Relaxed structures: amorphous Si88B6Ca6 oxynitride with 68% N

A learned potential made each cell by melting and quenching, and DFT then relaxed it at 0 K.

A cell of the glass, with its volume free (B3Ca2N41O19Si37), relaxed in r2SCAN+rVV10:
102
Lattice="10.647 0 0 0 10.647 0 0 0 10.647" pbc="T T T"
N 9.384 1.601 0.537
O 6.562 6.521 0.558
Si 2.323 0.335 0.844
N 9.76 9.331 0.818
Si 1.859 3.245 0.915
O 0.57 7.238 1.004
Si 5.004 6.4 1.062
Si 8.009 6.786 1.131
Si 9.533 4.187 1.352
N 0.527 4.094 1.504
O 2 1.749 1.589
Si 5.28 3.196 1.602
N 6.594 2.018 1.829
O 2.812 4.299 1.797
O 2.798 9.772 1.828
Si 8.341 1.779 1.897
O 4.452 7.699 1.902
N 5.356 4.92 2.01
O 7.732 8.153 1.979
Si 8.884 9.289 2.248
N 9.036 5.727 2.252
O 5.375 10.136 2.356
Si 0.006 6.927 2.505
N 8.125 0.172 2.595
N 8.902 3.233 2.658
Si 4.099 9.126 2.667
Si 6.428 0.601 2.841
O 4.337 2.472 2.8
Si 1.548 4.657 2.844
N 9.936 8.293 3.318
N 1.122 6.145 3.417
Si 5.588 5.188 3.612
Si 8.592 4.547 3.742
N 1.958 3.59 4.119
Si 3.632 3.057 4.157
O 5.571 6.729 4.154
N 7.002 4.44 4.257
N 3.833 9.059 4.309
O 6.211 0.972 4.461
N 4.596 4.333 4.742
Si 9.274 8.102 4.881
O 9.487 4.852 5.13
Ca 2.26 7.306 5.087
O 8.581 9.545 5.06
N 8.021 7.007 5.255
O 8.648 1.475 5.507
N 3.27 2.098 5.527
B 4.53 9.251 5.462
Si 6.367 7.034 5.555
Si 1.702 2.933 5.668
Si 6.027 4.23 5.69
Si 7.033 1.476 5.76
O 0.526 1.871 5.939
N 5.648 8.478 6.145
Si 9.115 6.077 6.241
N 10.23 7.458 6.208
Si 8.907 10.634 6.167
N 6.433 2.832 6.549
N 6.214 5.669 6.624
N 4.324 10.343 6.651
O 2.785 6.03 6.759
Si 3.652 1.333 6.949
N 1.896 8.677 6.852
N 7.247 0.12 6.972
N 10.318 10.276 6.979
N 1.78 3.803 7.147
B 2.829 4.839 7.312
Si 5.845 9.722 7.291
Si 0.515 1.089 7.395
Si 0.305 8.597 7.381
N 2.2 0.729 7.726
Si 2.813 9.731 7.675
B 7.009 5.321 7.795
N 8.478 5.551 7.808
N 4.593 2.02 8.261
Si 6.178 2.853 8.298
O 3.722 4.583 8.328
N 10.414 2.306 8.52
Si 0.979 3.557 8.653
Si 7.549 0.317 8.815
N 6.308 4.504 8.79
Ca 2.457 6.991 8.941
O 0.299 5.053 9.009
N 0.3 8.13 8.988
N 3.542 9.042 9.028
N 6.072 10.014 9.022
N 7.432 1.999 9.066
N 9.032 10.525 9.228
Si 9.335 5.429 9.361
Si 4.768 4.814 9.566
Si 9.034 2.422 9.675
Si 4.531 10.111 9.726
Si 3.724 2.257 9.751
N 2.133 3.042 9.88
N 4.173 6.152 10.315
N 8.948 4.054 10.356
N 9.011 6.787 10.378
O 1.024 0.112 10.519
Si 10.272 7.974 10.479
Si 9.995 0.081 10.566
N 3.758 0.708 10.551
N 4.761 3.319 10.595

A cell of the glass, with its volume free (B2Ca3N40O20Si37), relaxed in r2SCAN+rVV10:
102
Lattice="10.6681 0 0 0 10.6681 0 0 0 10.6681" pbc="T T T"
N 5.846 1.305 0.204
N 4.673 4.802 0.224
N 9.621 4.257 0.344
Si 7.348 8.719 0.299
N 8.099 10.26 0.261
N 0.506 1.867 0.418
Si 9.586 2.591 0.403
Si 3.005 4.516 0.665
O 2.826 2.892 0.812
N 7.33 5.727 0.773
N 3.901 9.882 0.892
Si 7.332 0.849 1.028
N 1.564 8.398 1.032
Ca 0.472 6.255 1.155
Si 4.962 0.427 1.414
Si 5.88 4.972 1.386
Si 1.715 1.969 1.615
N 8.387 2.067 1.643
N 7.252 8.232 1.918
Si 2.452 9.53 1.9
O 1.861 0.404 2.067
N 2.438 5.249 2.084
Si 7.336 6.626 2.236
N 6.382 10.634 2.172
N 6.159 3.579 2.271
O 4.202 1.43 2.428
O 5.742 6.15 2.583
Si 7.583 2.854 2.989
N 1.38 2.818 3.111
Si 5.134 2.532 3.152
Si 7.042 9.433 3.157
O 0.036 5.21 3.328
Si 1.586 4.556 3.361
O 8.39 6.267 3.4
N 2.801 9.02 3.549
N 8.446 9.742 3.899
N 6.477 1.889 3.952
Ca 4.191 7.112 4.029
O 4.019 3.174 4.081
N 8.47 3.701 4.25
Si 9.309 5.192 4.205
O 5.85 8.867 4.253
N 9.944 1.552 4.503
Si 0.899 1.942 4.474
Si 9.127 0.114 4.903
N 2.198 4.953 4.948
Si 2.339 9.784 4.91
N 1.687 0.632 5.192
Si 3.703 4.231 5.218
O 4.962 5.247 5.314
Si 8.934 2.541 5.49
Si 6.377 1.562 5.597
O 9.709 5.509 5.75
O 0.893 3.047 5.803
O 5.392 0.284 5.909
Si 5.704 9.317 5.866
N 7.973 1.142 5.977
N 10.08 9.983 6.09
O 6.065 3.056 6.262
B 1.871 4.202 6.329
Si 5.994 4.7 6.522
N 7.188 5.785 6.503
O 7.184 8.984 6.511
N 4.592 8.301 6.644
N 2.059 9.312 6.559
Si 0.908 0.007 6.7
N 3.228 3.573 6.692
Si 8.727 5.973 7.003
Si 8.797 9.181 6.957
N 9.285 2.799 7.173
Si 0.298 2.942 7.419
N 9.229 7.604 7.374
Si 3.092 8.25 7.472
N 1.048 4.505 7.621
O 2.566 6.667 7.601
B 4.114 3.615 7.807
N 0.888 1.332 7.945
Si 8.412 1.378 8.036
N 5.042 4.855 7.981
Ca 6.236 7.264 8.062
N 8.654 10.306 8.214
O 6.807 1.545 8.334
Si 1.601 5.811 8.632
N 8.809 5.629 8.768
N 4.491 2.73 8.899
O 4.722 10.598 8.928
Si 9.572 7.137 8.994
Si 5.463 1.354 9.219
N 2.984 8.669 9.194
N 0.587 7.092 9.381
Si 5.4 4.098 9.485
Si 0.289 1.019 9.588
N 9.314 1.663 9.57
O 6.993 3.889 9.749
Si 9.206 9.825 9.742
N 0.289 9.936 9.693
O 2.211 5.146 10.016
N 8.709 8.132 10.044
Si 1.4 8.584 10.043
Si 4.335 9.393 9.975
O 5.859 8.56 10.109
Si 8.274 4.846 10.229

A cell of the glass, with its volume free (B2Ca3N40O18Si36), relaxed in r2SCAN+rVV10:
99
Lattice="10.4316 0 0 0 10.4316 0 0 0 10.4316" pbc="T T T"
O 6.104 5.284 0.004
N 2.435 6.102 0.087
Si 6.378 6.931 0.12
N 9.276 1.45 0.15
B 2.183 4.701 0.168
N 1.296 0.231 0.551
Si 8.108 2.687 0.747
Si 10.122 4.978 0.657
Si 9.397 7.831 0.737
Si 6.135 0.397 0.859
N 4.532 10.191 0.901
N 1.158 4.17 1.112
Si 10.055 0.305 1.24
N 10.424 6.582 1.239
N 2.191 8.495 1.18
N 8.826 4.088 1.316
Si 1.723 6.927 1.448
N 5.417 7.42 1.425
N 6.762 1.922 1.529
Si 2.93 10.318 1.61
O 9.293 9.238 1.67
O 2.819 1.49 2.135
O 6.608 9.766 2.065
Si 5.085 8.976 2.3
N 7.734 6.383 2.62
O 9.91 1.018 2.746
Si 8.437 4.841 2.766
Si 6.039 6.644 2.844
Si 1.227 4.555 2.903
O 1.944 6.129 2.882
N 3.522 9.598 3.105
Si 6.546 2.221 3.198
Si 3.225 2.245 3.506
O 4.952 2.293 3.613
N 7.422 3.642 3.569
N 10.01 4.818 3.565
N 5.321 5.388 3.649
Ca 8.043 8.599 3.632
N 2.331 3.635 3.689
N 5.725 8.099 3.795
O 0.493 8.484 3.902
O 7.487 1.071 4.023
Si 9.119 1.129 4.183
Si 6.564 4.728 4.517
Si 3.16 10.064 4.674
N 2.798 1.307 4.921
Ca 3.569 5.029 4.947
Si 1.67 7.564 4.896
B 0.375 9.427 4.899
O 9.588 2.374 5.072
Si 9.599 5.392 5.121
N 3.264 7.214 5.151
Si 4.817 7.918 5.249
N 9.562 10.174 5.192
N 7.884 5.776 5.296
N 0.501 6.496 5.55
N 1.701 9.301 5.623
N 4.459 9.573 5.644
N 5.93 4.347 6.085
O 5.782 7.121 6.375
Si 2.404 1.937 6.525
O 5.397 1.613 6.615
Si 9.913 2.761 6.639
N 9.904 4.467 6.585
Si 6.776 5.83 6.63
Si 4.606 0.2 6.929
Si 5.114 3.16 6.943
N 3.394 3.391 6.874
Si 9.234 10.43 6.941
Si 0.373 5.834 7.137
N 0.932 2.223 7.214
Si 1.905 9.624 7.396
N 2.988 0.558 7.497
N 8.765 1.561 7.511
N 0.229 9.785 7.659
N 8.22 9.264 7.798
N 1.823 5.668 7.904
N 9.701 6.916 7.892
O 5.468 9.815 7.93
Si 3.092 4.533 8.141
N 7.342 5.424 8.179
O 4.079 5.874 8.448
Si 9.707 8.536 8.358
O 5.272 3.556 8.524
N 2.318 8.479 8.714
Si 6.733 9.324 8.729
Si 2.731 6.787 8.913
Si 8.703 6.068 8.966
Si 8.133 1.442 9.147
Si 6.543 4.294 9.223
O 6.077 7.956 9.312
O 9.789 4.91 9.489
Ca 1.095 2.133 9.623
N 7.563 2.996 9.588
O 2.669 3.82 9.607
N 7.031 0.215 9.784
N 10.251 8.633 9.933
Si 1.442 9.076 10.22
N 8.145 7.031 10.307

A cell of the glass, with its volume free (B3Ca2N41O19Si37), relaxed in r2SCAN+rVV10:
102
Lattice="10.5973 0 0 0 10.5973 0 0 0 10.5973" pbc="T T T"
N 9.982 3.978 0.079
Si 5.051 2.013 0.179
Si 1.109 3.896 0.194
N 0.303 7.547 0.221
Ca 8.532 10.014 0.308
Si 0.792 0.816 0.488
N 1.631 2.395 0.891
Si 1.144 8.967 0.92
B 1.076 6.774 1.101
N 1.051 5.242 1.424
Si 5.261 5.907 1.517
O 4.504 2.412 1.624
Si 9.83 4.802 1.553
N 0.253 10.21 1.722
O 6.433 4.784 1.816
O 3.733 5.588 1.898
O 7.951 8.51 1.95
N 1.772 7.739 1.977
Si 2.923 2.271 2.133
O 5.662 7.259 2.227
O 8.903 3.606 2.329
N 8.89 6.031 2.255
Si 7.777 4.777 2.741
Si 2.367 5.253 2.681
N 2.58 0.912 2.93
Si 6.515 8.489 2.874
Si 8.796 7.563 3.084
N 5.637 9.823 3.098
N 2.658 3.642 3.189
B 1.031 7.442 3.23
Si 10.313 9.954 3.373
Ca 0.135 2.241 3.55
N 10.339 8.177 3.494
N 8.935 0.274 3.575
N 1.554 6.253 3.799
O 5.147 4.324 4.07
N 7.457 7.745 4.201
N 7.706 4.712 4.41
Si 2.4 0.598 4.516
Si 3.695 3.733 4.58
N 0.776 10.555 4.65
N 10.568 4.305 4.7
Si 5.393 10.217 4.664
Si 8.264 0.736 5.031
N 6.543 0.902 5.155
Si 9.043 3.979 5.238
Si 6.218 4.759 5.197
O 1.928 2.146 5.268
O 8.876 2.323 5.299
O 4.312 2.412 5.336
Si 1.212 5.342 5.284
N 3.708 10.398 5.285
N 3.039 5.036 5.467
Si 6.66 7.691 5.745
N 5.673 6.247 5.851
N 5.614 9.014 5.964
Si 5.699 2.013 6.095
O 0.693 6.667 6.145
Si 0.131 10.445 6.255
N 6.381 3.54 6.413
Si 4.021 6.146 6.39
N 9.007 10.297 6.353
N 3.231 7.681 6.497
Si 3.991 9.245 6.543
Si 1.512 2.463 6.811
O 0.956 9.202 6.843
N 8.779 4.624 6.891
N 1.197 4.346 7.012
Si 1.584 7.742 6.964
O 0.606 1.161 7.136
N 7.775 7.699 7.104
N 5.506 1.419 7.704
Si 7.426 3.787 7.716
Si 8.471 9.271 7.692
N 2.853 2.702 7.825
Si 10.282 4.666 7.819
Si 8.163 6.219 7.862
N 4.01 5.346 7.962
O 3.462 9.921 7.955
Si 2.608 4.376 8.13
O 10.374 3.173 8.467
N 6.9 5.215 8.535
O 1.398 7.37 8.527
Si 4.198 2.082 8.582
N 9.71 6.071 8.63
O 7.407 10.252 8.581
N 7.92 2.489 8.716
Si 6.822 1.148 8.804
N 9.496 8.831 8.927
Si 5.266 5.019 9.142
Si 10.476 7.524 9.179
N 4.941 3.364 9.617
O 2.008 4.571 9.639
Si 3.376 10.03 9.614
Si 9.421 2.594 9.666
N 3.961 1.03 9.897
N 4.253 8.701 10.148
B 4.657 7.494 10.209
N 9.934 1.192 10.333
N 5.144 6.204 10.409
N 1.835 10.105 10.419
O 6.486 1.215 10.467

A cell of the glass, with its volume free (B3Ca2N41O19Si37), relaxed in r2SCAN+rVV10:
102
Lattice="10.5612 0 0 0 10.5612 0 0 0 10.5612" pbc="T T T"
Si 10.23 5.401 0.093
Si 2.309 3.784 0.163
O 3.746 4.557 0.2
Si 6.648 6.964 0.183
Si 9.429 0.025 0.648
N 4.909 7.039 0.563
N 0.422 0.884 0.745
Si 6.357 10.113 0.725
N 7.065 8.582 0.933
N 7.719 0.834 1.028
N 2.073 9.172 1.154
N 6.96 3.184 1.258
Si 4.107 5.742 1.278
N 7.619 6.107 1.351
O 5.063 10.31 1.628
Si 1.575 0.131 1.779
N 1.851 3.56 1.812
N 10.435 5.667 1.783
N 9.448 9.381 1.848
B 7.486 2.003 1.942
N 2.598 6.288 1.937
Si 6.821 4.733 2.069
N 2.959 0.939 2.342
N 5.179 5.002 2.425
Si 2.272 7.907 2.406
Si 7.92 8.694 2.401
Si 1.394 5.111 2.495
Si 8.922 5.979 2.503
Si 4.045 10.209 2.895
Si 2.453 2.45 3.013
N 8.184 4.567 3.128
N 3.572 8.561 3.346
Si 10.239 9.015 3.347
O 0.992 10.238 3.268
N 7.79 1.841 3.389
N 8.859 7.566 3.42
N 0.879 7.757 3.483
N 7.075 9.614 3.558
Si 4.655 4.516 3.982
N 3.454 3.305 4.104
N 1.225 2.104 4.217
Si 7.734 3.35 4.203
N 1.462 5.028 4.2
O 4.72 0.098 4.315
Si 7.965 0.327 4.384
N 9.589 10.34 4.476
Si 0.573 0.604 4.72
O 4.252 5.965 4.663
N 6.032 3.736 4.768
Si 1.036 6.578 4.806
Si 3.811 7.55 4.818
N 7.111 6.215 4.871
Si 5.988 9.701 4.934
Si 8.56 7.09 5.12
Si 1.882 3.415 5.233
N 10.01 6.214 5.531
O 2.339 7.33 5.565
N 5.178 8.293 5.634
N 8.336 3.825 5.733
N 6.918 0.312 5.782
Ca 4.899 1.856 5.823
Si 6.878 4.82 5.817
Si 6.433 7.176 6.148
N 1.137 0.118 6.204
O 0.556 3.705 6.182
Si 9.801 4.597 6.258
N 7.883 8.076 6.309
O 2.846 2.703 6.479
N 6.155 5.702 7.068
Si 0.837 9.933 7.566
O 10.53 8.557 7.744
O 0.961 6.077 7.839
O 9.443 4.503 7.851
Ca 7.667 9.5 7.896
N 4.232 1.289 8.09
Si 3.319 2.868 8.122
O 2.513 4.366 8.082
O 4.809 3.696 8.189
Si 5.356 5.191 8.484
B 1.558 5.089 8.624
O 4.202 6.399 8.596
Si 0.35 7.283 8.708
O 10.51 2.157 8.818
B 5.072 0.759 8.904
Si 9.36 3.298 8.917
N 7.741 2.605 9.077
N 1.494 10.374 9.068
O 6.282 7.862 9.221
Si 4.663 7.618 9.541
O 3.816 8.999 9.488
O 1.623 7.735 9.583
N 8.943 10.526 9.578
N 6.132 0.258 9.668
Si 1.089 1.387 9.719
N 2.457 2.39 9.741
Si 7.69 1.09 9.787
N 6.475 5.238 9.814
O 9.794 6.77 9.774
N 1.158 4.87 10.005
Si 2.266 9.129 10.003
Si 7.421 3.89 10.272
N 9.134 4.151 10.375

A cell of the glass, with its volume free (B2Ca3N40O20Si37), relaxed in r2SCAN+rVV10:
102
Lattice="10.7781 0 0 0 10.7781 0 0 0 10.7781" pbc="T T T"
N 0.478 2.773 0.343
Si 9.117 9.635 0.287
N 4.806 10.593 0.321
N 7.609 10.109 0.728
Si 5.669 5.38 1.027
N 7.192 6.193 0.958
N 9.359 1.728 1.449
Si 3.551 3.635 1.386
N 5.189 3.843 1.515
N 9.258 4.528 1.509
Si 10.26 3.297 1.68
O 4.635 6.456 1.722
Si 4.047 0.349 1.796
N 3.147 1.913 1.822
N 9.787 9.489 1.951
Ca 7.177 2.801 2.09
Si 8.312 5.691 2.23
Si 9.944 0.397 2.389
O 5.458 0.443 2.615
N 2.728 4.727 2.587
N 0.844 0.537 2.73
O 9.232 6.962 2.813
N 3.049 9.886 2.781
Si 1.774 1.938 2.866
N 0.636 3.287 3.048
Si 3.838 5.998 3.048
B 3.318 8.583 3.139
Si 9.738 8.41 3.295
B 1.592 4.498 3.431
N 7.313 4.89 3.351
N 3.217 7.42 3.716
Si 1.453 10.086 3.704
O 9.345 0.786 3.848
N 0.535 8.647 4.081
Si 5.716 0.081 4.187
O 4.755 5.456 4.326
O 6.86 1.202 4.447
N 2.212 2.197 4.51
O 8.764 8.946 4.534
Si 6.417 5.453 4.604
O 4.303 0.654 4.784
N 1.388 4.828 4.824
Si 8.367 1.24 5.007
Si 0.901 3.235 5.049
O 6.827 6.977 4.962
N 5.767 9.433 4.957
O 8.554 2.796 5.346
Si 3.583 1.927 5.399
N 1.516 10.435 5.459
O 4.692 3.038 5.669
Si 0.875 8.815 5.835
Si 6.375 8.204 5.866
Ca 3.091 6.067 5.971
Si 8.837 9.389 6.093
O 8.654 0.248 6.244
N 6.551 4.671 6.173
Ca 3.819 9.722 6.261
N 0.355 2.365 6.487
Si 7.878 3.674 6.552
Si 1.344 0.91 6.663
N 2.097 8.009 6.697
N 10.271 8.899 6.825
N 2.972 1.438 6.89
O 5.101 7.686 6.86
Si 5.52 3.561 6.988
N 7.594 8.673 6.99
N 9.241 4.279 7.266
N 6.875 2.634 7.597
Si 10.249 3.031 7.898
O 0.893 0.219 8.058
N 4.19 3.832 8.095
O 10.395 6.666 8.13
Si 3.381 2.29 8.302
Si 2.391 8.019 8.372
Si 10.287 8.233 8.435
Si 9.666 5.316 8.543
Si 4.862 7.754 8.526
N 3.499 6.626 8.721
N 3.8 9.149 8.694
Si 7.478 9.054 8.678
Si 7.493 1.604 8.857
N 0.226 4.268 8.925
N 6.908 10.681 8.899
O 4.301 1.183 9.029
N 9.244 2.038 9.02
O 1.958 2.451 9.013
N 1.011 8.598 9.231
O 8.295 5.728 9.299
N 6.379 7.829 9.292
Si 4.006 5.052 9.405
N 9.005 8.716 9.483
Si 0.948 10.293 9.545
Si 3.832 10.548 9.723
Si 1.399 3.631 10
N 5.528 5.411 10.046
Si 6.992 6.353 10.041
O 2.32 10.717 10.286
O 6.852 1.801 10.413
N 10.403 10.754 10.473
Si 6.501 0.135 10.638
Si 10.018 1.633 10.583
N 2.9 4.311 10.574
